Relaxed structures: P-6m2 WN(10-12) on Cmcm LaRh(010)

2 cells of WN(10-12) on 2 of LaRh(010), with [10-1-1] along [10-1]; the film is strained by +1.7% and −1.6% in the plane and +0.2% along its normal. The learned potential PET-MAD placed the film on the substrate, for up to three pairs of terminations. DFT then relaxed up to 6 Å on each side of the interface, with the rest of the substrate held and the rest of the film rigid, and the same atoms of each slab alone.

The interface (8 La, 20 N, 8 Rh and 20 W atoms), relaxed in r2SCAN+rVV10:
56
Lattice="3.966 4.0978 0 -3.966 4.0978 0 0 0 35.84" pbc="T T F"
La -1.988 5.126 6.799
La 1.978 5.126 6.799
Rh -0.012 3.072 7.372
Rh -0.012 7.17 7.372
Rh -0.001 1.025 9.377
Rh 0 5.122 9.377
La -1.988 3.076 9.9
La 1.978 3.076 9.9
La -0.016 5.11 12.351
La -0.017 1.076 12.54
Rh 2.106 2.997 12.968
Rh -2.013 3.002 13.095
Rh -1.9 5.144 15.088
La 1.273 4.298 15.35
Rh -0.778 2.332 15.506
La 0.175 7.224 15.711
W 1.056 1.907 17.386
W -1.063 4.105 17.399
N 1.093 4.106 18.131
N -0.861 6.198 18.217
W -1.425 1.511 18.516
W -3.392 3.577 18.695
N 0.535 1.512 19.443
N -1.408 3.532 19.446
W 2.027 3.072 19.785
W 0.071 5.093 19.787
N 2.033 5.075 20.628
N 0.025 7.104 20.725
W -0.475 2.509 21.078
W -2.436 4.566 21.08
N 1.52 2.513 21.862
N -0.452 4.556 21.864
W 2.991 4.119 22.313
W 1.056 6.102 22.322
N -0.951 2.044 23.15
N -2.934 4.093 23.15
W 0.534 3.587 23.565
W -1.449 5.636 23.565
N 2.525 3.598 24.386
N 0.542 5.647 24.386
W 0.058 1.065 24.802
W -1.925 3.114 24.802
N 0.057 3.113 25.669
N -1.926 5.162 25.669
W 1.52 4.626 26.008
W -0.463 6.675 26.008
N -0.452 0.531 26.779
N -2.435 2.58 26.779
W 1.063 2.121 27.351
W -0.92 4.17 27.351
N 1.058 4.136 27.978
N -0.925 6.185 27.978
W -1.473 1.564 28.407
W -3.456 3.613 28.407
N 0.319 1.331 29.137
N -1.664 3.38 29.137

The strained slab of P-6m2 WN(10-12) alone (20 N and 20 W atoms), relaxed in r2SCAN+rVV10:
40
Lattice="3.966 4.0978 0 -3.966 4.0978 0 0 0 25.6" pbc="T T F"
W 0.958 2.022 6.998
W -1.025 4.071 6.998
N 1.088 4.123 7.655
N -0.895 6.171 7.655
W 2.519 5.567 8.035
W 0.536 7.616 8.035
N 0.497 1.419 8.872
N -1.486 3.467 8.872
W 2.013 3.05 9.265
W 0.03 5.098 9.265
N 2.011 5.066 10.15
N 0.029 7.115 10.15
W -0.477 2.502 10.53
W -2.46 4.551 10.529
N 1.512 2.506 11.315
N -0.471 4.555 11.315
W 2.999 4.08 11.799
W 1.016 6.128 11.799
N -0.963 2.044 12.612
N -2.946 4.093 12.612
W 0.523 3.587 13.028
W -1.46 5.636 13.028
N 2.514 3.598 13.849
N 0.531 5.647 13.849
W 0.046 1.065 14.264
W -1.937 3.114 14.264
N 0.045 3.112 15.132
N -1.938 5.162 15.132
W 1.508 4.626 15.471
W -0.475 6.675 15.471
N -0.464 0.531 16.242
N -2.447 2.58 16.242
W 1.052 2.12 16.814
W -0.931 4.169 16.814
N 1.047 4.136 17.441
N -0.936 6.185 17.441
W -1.485 1.564 17.87
W -3.468 3.612 17.87
N 0.307 1.331 18.6
N -1.676 3.38 18.6
